Relaxed structures: I41/a SrMoO4(001) on P-3m1 CaI2(0001)

3 cells of SrMoO4(001) on 5 of CaI2(0001), with [110] along [1-100]; the film is strained by +1.6% and −2.2% in the plane and +0.6% along its normal. The learned potential PET-MAD placed the film on the substrate, for up to three pairs of terminations. DFT then relaxed up to 6 Å on each side of the interface, with the rest of the substrate held and the rest of the film rigid, and the same atoms of each slab alone.

The interface (15 Ca, 30 I, 21 Mo, 84 O and 21 Sr atoms), relaxed in r2SCAN+rVV10:
171
Lattice="0 7.7468 0 -11.1816 -3.8734 0 0 0 53.76" pbc="T T F"
I -8.947 -2.585 6.859
I -6.711 1.289 6.859
I -2.238 1.289 6.859
I -4.475 5.162 6.859
I -0.002 5.162 6.859
Ca -8.949 -0.005 8.625
Ca -4.476 -0.005 8.625
Ca -6.713 3.868 8.625
Ca -2.24 3.868 8.625
Ca -0.004 7.742 8.625
I -6.71 -1.291 10.402
I -8.946 2.583 10.402
I -4.473 2.583 10.402
I -0.001 2.583 10.402
I -2.237 6.456 10.402
I -8.945 -2.582 13.866
I -6.709 1.291 13.866
I -2.236 1.291 13.866
I -4.473 5.165 13.866
I 0 5.165 13.866
Ca -8.945 0 15.645
Ca -4.473 0 15.645
Ca 0 0 15.645
Ca -6.709 3.873 15.645
Ca -2.236 3.873 15.645
I -6.709 -1.291 17.425
I -8.945 2.582 17.425
I -4.473 2.582 17.425
I 0 2.582 17.425
I -2.236 6.456 17.425
I -0.005 5.143 20.731
I -8.839 -2.608 20.788
I -2.321 1.29 20.842
I -6.608 1.31 20.917
I -4.499 5.206 20.945
Ca -8.936 0.003 22.51
Ca -11.161 3.869 22.454
Ca -2.2 3.894 22.587
Ca -6.724 3.87 22.716
Ca -4.43 0.002 22.779
I -11.135 -1.326 24.186
I -9.037 2.538 24.317
I -2.089 6.462 24.387
I -6.757 -1.273 24.458
I -4.425 2.638 24.472
O -4.151 0.089 27.111
O -7.29 1.197 27.123
O -7.808 4.03 27.142
O -3.626 5.004 27.142
O -11.062 -2.725 27.162
O -0.408 3.975 27.151
Sr -0.141 6.44 28.041
Sr -7.58 -1.273 28.056
Mo -3.875 -1.314 28.125
Mo -7.573 2.601 28.131
Sr -3.87 2.557 28.063
Mo -0.14 2.567 28.161
O -9.086 2.254 29.034
O -2.368 6.776 29.039
O -5.365 -1.622 29.073
O -9.814 -0.97 29.073
O -1.643 2.247 29.085
O -6.085 2.903 29.086
O -10.886 -3.568 30.02
O -7.161 0.309 30.029
O -4.293 0.969 30.027
O -3.434 4.179 30.025
O -8.02 4.848 30.02
O -0.568 4.846 30.022
Mo -9.453 -3.23 31.013
Sr -9.453 0.65 31.022
Mo -5.727 0.641 31.021
Sr -2.001 0.627 31.025
Sr -5.727 4.516 31.029
Mo -2 4.508 31.017
O -9.8 -1.791 31.991
O -5.383 -0.799 31.998
O -6.07 2.08 31.999
O -9.106 3.076 31.988
O -1.654 3.069 31.994
O -2.346 5.95 31.991
O -7.945 0.157 33.014
O -0.491 0.157 33.014
O -10.963 1.123 33.012
O -3.509 1.123 33.012
O -4.218 4.03 33.014
O -7.236 4.997 33.012
Mo -7.592 -1.298 33.977
Sr -3.864 -1.297 34.002
Sr -7.592 2.576 34.002
Mo -3.865 2.576 33.977
Sr -0.137 2.576 34.002
Mo -0.138 6.449 33.977
O -8.992 -1.684 34.989
O -6.192 -0.913 34.989
O -5.265 2.189 34.989
O -9.919 2.96 34.989
O -2.465 2.96 34.989
O -1.538 6.063 34.989
O -10.854 0.255 36.005
O -3.4 0.255 36.005
O -8.055 1.025 36.005
O -0.6 1.025 36.005
O -7.127 4.128 36.005
O -4.328 4.898 36.005
Sr -9.454 -3.234 36.992
Mo -9.454 0.64 37.017
Sr -5.727 0.639 36.992
Mo -2 0.64 37.017
Mo -5.727 4.514 37.017
Sr -2 4.513 36.992
O -6.08 -1.78 37.984
O -9.101 -0.814 37.98
O -9.807 2.093 37.984
O -2.353 2.093 37.984
O -5.374 3.06 37.98
O -1.647 6.933 37.98
O -10.963 -2.75 38.992
O -4.218 0.157 38.994
O -7.236 1.123 38.992
O -7.945 4.03 38.994
O -0.491 4.03 38.994
O -3.509 4.997 38.992
Sr -7.592 -1.297 39.982
Mo -3.865 -1.298 39.957
Mo -7.592 2.576 39.957
Sr -3.864 2.576 39.982
Mo -0.138 2.576 39.957
Sr -0.137 6.449 39.982
O -5.265 -1.684 40.969
O -9.919 -0.913 40.968
O -8.992 2.189 40.969
O -1.538 2.189 40.969
O -6.192 2.96 40.968
O -2.465 6.834 40.968
O -10.862 -3.599 41.986
O -7.134 0.274 41.986
O -4.323 1.005 41.987
O -3.407 4.148 41.986
O -8.05 4.879 41.987
O -0.596 4.879 41.987
Mo -9.457 -3.232 42.994
Sr -9.457 0.64 42.979
Mo -5.729 0.641 42.994
Sr -2.003 0.64 42.979
Sr -5.73 4.513 42.979
Mo -2.002 4.514 42.994
O -9.802 -1.759 43.933
O -5.39 -0.834 43.931
O -6.075 2.115 43.933
O -9.117 3.039 43.931
O -1.663 3.039 43.931
O -2.348 5.988 43.933
O -7.901 0.223 44.98
O -0.447 0.223 44.98
O -11.02 1.055 44.979
O -3.565 1.055 44.979
O -4.174 4.096 44.98
O -7.292 4.928 44.979
Mo -7.598 -1.299 45.892
Sr -3.872 -1.298 45.896
Sr -7.599 2.575 45.896
Mo -3.871 2.575 45.892
Sr -0.145 2.575 45.896
Mo -0.143 6.448 45.892
O -9.016 -1.542 46.89
O -6.181 -1.053 46.89
O -5.289 2.331 46.89
O -9.909 2.82 46.89
O -2.454 2.82 46.89
O -1.562 6.205 46.89

The strained slab of I41/a SrMoO4(001) alone (21 Mo, 84 O and 21 Sr atoms), relaxed in r2SCAN+rVV10:
126
Lattice="0 7.7468 0 -11.1816 -3.8734 0 0 0 33.6" pbc="T T F"
O -11.054 -2.716 6.924
O -4.126 0.121 6.923
O -7.325 1.16 6.924
O -7.85 3.999 6.924
O -0.397 3.997 6.923
O -3.601 5.029 6.925
Sr -7.589 -1.294 7.864
Mo -3.862 -1.298 7.916
Mo -7.589 2.579 7.916
Sr -3.863 2.576 7.864
Mo -0.135 2.577 7.915
Sr -0.135 6.451 7.863
O -9.086 2.25 8.85
O -5.36 -1.625 8.852
O -9.819 -0.968 8.851
O -1.632 2.249 8.85
O -6.092 2.906 8.852
O -2.365 6.779 8.85
O -10.885 -3.572 9.826
O -7.158 0.302 9.827
O -4.293 0.98 9.827
O -3.431 4.175 9.826
O -8.021 4.854 9.826
O -0.566 4.854 9.826
Mo -9.453 -3.232 10.818
Sr -9.453 0.641 10.821
Mo -5.726 0.641 10.819
Sr -1.998 0.64 10.821
Sr -5.726 4.514 10.821
Mo -1.998 4.514 10.818
O -9.802 -1.792 11.793
O -5.378 -0.8 11.793
O -6.074 2.081 11.794
O -9.104 3.074 11.793
O -1.65 3.074 11.793
O -2.347 5.955 11.793
O -7.944 0.158 12.817
O -0.49 0.158 12.817
O -10.963 1.124 12.815
O -3.508 1.124 12.815
O -4.217 4.031 12.817
O -7.235 4.998 12.815
Mo -7.591 -1.297 13.78
Sr -3.864 -1.296 13.805
Sr -7.591 2.577 13.805
Mo -3.864 2.577 13.78
Sr -0.136 2.577 13.805
Mo -0.137 6.45 13.78
O -8.991 -1.683 14.792
O -6.191 -0.912 14.791
O -5.264 2.19 14.792
O -9.918 2.961 14.791
O -2.464 2.961 14.791
O -1.537 6.064 14.792
O -10.854 0.256 15.808
O -3.399 0.256 15.808
O -8.054 1.026 15.808
O -0.6 1.026 15.808
O -7.126 4.129 15.808
O -4.327 4.899 15.808
Sr -9.453 -3.233 16.795
Mo -9.454 0.641 16.82
Sr -5.726 0.64 16.795
Mo -1.999 0.641 16.82
Mo -5.727 4.515 16.82
Sr -1.999 4.514 16.795
O -6.079 -1.779 17.786
O -9.1 -0.813 17.782
O -9.806 2.094 17.786
O -2.352 2.094 17.786
O -5.373 3.061 17.782
O -1.646 6.934 17.782
O -10.963 -2.749 18.794
O -4.217 0.158 18.797
O -7.235 1.124 18.794
O -7.944 4.031 18.797
O -0.49 4.031 18.797
O -3.508 4.998 18.794
Sr -7.591 -1.296 19.785
Mo -3.864 -1.297 19.759
Mo -7.591 2.577 19.759
Sr -3.864 2.577 19.785
Mo -0.137 2.577 19.759
Sr -0.136 6.45 19.785
O -5.264 -1.683 20.771
O -9.918 -0.912 20.771
O -8.991 2.19 20.771
O -1.537 2.19 20.771
O -6.191 2.961 20.771
O -2.464 6.835 20.771
O -10.861 -3.598 21.789
O -7.133 0.275 21.789
O -4.322 1.006 21.79
O -3.406 4.149 21.789
O -8.05 4.88 21.79
O -0.595 4.88 21.79
Mo -9.456 -3.231 22.797
Sr -9.456 0.641 22.782
Mo -5.729 0.642 22.797
Sr -2.002 0.641 22.782
Sr -5.729 4.514 22.782
Mo -2.001 4.515 22.797
O -9.802 -1.758 23.735
O -5.389 -0.833 23.734
O -6.074 2.116 23.735
O -9.116 3.04 23.734
O -1.662 3.04 23.734
O -2.347 5.989 23.735
O -7.901 0.224 24.783
O -0.446 0.224 24.783
O -11.019 1.056 24.781
O -3.564 1.056 24.781
O -4.173 4.097 24.783
O -7.292 4.929 24.781
Mo -7.597 -1.298 25.695
Sr -3.871 -1.297 25.699
Sr -7.598 2.576 25.699
Mo -3.87 2.576 25.695
Sr -0.144 2.577 25.699
Mo -0.143 6.449 25.695
O -9.015 -1.541 26.692
O -6.181 -1.052 26.693
O -5.288 2.332 26.692
O -9.908 2.821 26.693
O -2.453 2.821 26.693
O -1.561 6.206 26.692
